Relaxed structures: K4InBr5

In K4InBr5, one Br atom in 20 (next to 2 In and 4 K) was replaced by S or Se. All runs used one cell of 40 atoms, in which the atoms and the lattice relaxed.

K4InBr5 (I4/m), relaxed in r2SCAN:
{"group": "I4/m", "cell": {"a": 10.465, "c": 6.61}, "sites": [["Br", "2b", 0, 0, 0.5], ["Br", "8h", 0.1004, 0.6977, 0], ["In", "2a", 0, 0, 0], ["K", "8h", 0.1017, 0.7006, 0.5]]}

S substituting for Br (next to 2 In and 4 K) in K4InBr5 (I4/m), 1 in 20, spin-polarized, relaxed in r2SCAN:
{"group": "I4/m", "cell": {"a": 14.713, "c": 13.145}, "sites": [["Br", "2a", 0, 0, 0], ["Br", "4d", 0, 0.5, 0.25], ["Br", "8h", 0.1029, 0.7002, 0], ["Br", "8h", 0.1049, 0.6998, 0.5], ["Br", "16i", 0.0963, 0.1952, 0.2523], ["In", "4c", 0, 0.5, 0], ["In", "4e", 0, 0, 0.2981], ["K", "8h", 0.0952, 0.1954, 0], ["K", "8h", 0.096, 0.1993, 0.5], ["K", "16i", 0.102, 0.6996, 0.2498], ["S", "2b", 0, 0, 0.5]]}

S substituting for Br (next to 2 In and 4 K) in K4InBr5 (I4/m), 1 in 20, spin-polarized, relaxed in PBEsol:
{"group": "I4/m", "cell": {"a": 14.551, "c": 13.006}, "sites": [["Br", "2a", 0, 0, 0], ["Br", "4d", 0, 0.5, 0.25], ["Br", "8h", 0.1026, 0.6988, 0], ["Br", "8h", 0.1043, 0.6982, 0.5], ["Br", "16i", 0.0958, 0.1935, 0.2519], ["In", "4c", 0, 0.5, 0], ["In", "4e", 0, 0, 0.2957], ["K", "8h", 0.0954, 0.1954, 0], ["K", "8h", 0.0958, 0.1978, 0.5], ["K", "16i", 0.1019, 0.6993, 0.2498], ["S", "2b", 0, 0, 0.5]]}

Se substituting for Br (next to 2 In and 4 K) in K4InBr5 (I4/m), 1 in 20, relaxed in r2SCAN:
{"group": "I4/m", "cell": {"a": 14.767, "c": 13.063}, "sites": [["Br", "2a", 0, 0, 0], ["Br", "4d", 0, 0.5, 0.25], ["Br", "8h", 0.1015, 0.7011, 0], ["Br", "8h", 0.1043, 0.6992, 0.5], ["Br", "16i", 0.0973, 0.1963, 0.2511], ["In", "4c", 0, 0.5, 0], ["In", "4e", 0, 0, 0.2848], ["K", "8h", 0.0965, 0.1967, 0], ["K", "8h", 0.0976, 0.2017, 0.5], ["K", "16i", 0.1011, 0.6999, 0.2502], ["Se", "2b", 0, 0, 0.5]]}

Se substituting for Br (next to 2 In and 4 K) in K4InBr5 (I4/m), 1 in 20, relaxed in PBEsol:
{"group": "I4/m", "cell": {"a": 14.611, "c": 12.915}, "sites": [["Br", "2a", 0, 0, 0], ["Br", "4d", 0, 0.5, 0.25], ["Br", "8h", 0.1011, 0.6997, 0], ["Br", "8h", 0.1036, 0.6977, 0.5], ["Br", "16i", 0.0971, 0.1949, 0.2508], ["In", "4c", 0, 0.5, 0], ["In", "4e", 0, 0, 0.2821], ["K", "8h", 0.0968, 0.1968, 0], ["K", "8h", 0.0976, 0.2005, 0.5], ["K", "16i", 0.1009, 0.6996, 0.2502], ["Se", "2b", 0, 0, 0.5]]}
